Relaxed crystal structures

La2CoGaO6 (R-3), relaxed in r2SCAN:
{"group": "R-3", "cell": {"a": 5.471, "c": 13.164}, "sites": [["La", "6c", 0, 0, 0.2494], ["Co", "3a", 0, 0, 0], ["Ga", "3b", 0, 0, 0.5], ["O", "18f", 0.0045, 0.4474, 0.7493]]}

SrCaGa4O8 (P21), relaxed in r2SCAN:
{"group": "P2_1", "cell": {"a": 8.221, "b": 8.939, "c": 5.308, "beta": 94.26}, "sites": [["Sr", "2a", 0.4919, 0, 0.2423], ["Ca", "2a", 0.0371, 0.987, 0.2106], ["Ga", "2a", 0.1823, 0.8257, 0.7049], ["Ga", "2a", 0.7951, 0.8378, 0.732], ["Ga", "2a", 0.7272, 0.6654, 0.2232], ["Ga", "2a", 0.6786, 0.1675, 0.8107], ["O", "2a", 0.2565, 0.1561, 0.4277], ["O", "2a", 0.7313, 0.3209, 0.6042], ["O", "2a", 0.6398, 0.9827, 0.669], ["O", "2a", 0.2528, 0.9784, 0.9223], ["O", "2a", 0.1383, 0.2955, 0.9341], ["O", "2a", 0.1983, 0.6465, 0.8798], ["O", "2a", 0.4765, 0.2288, 0.9112], ["O", "2a", 0.9814, 0.9076, 0.6037]]}
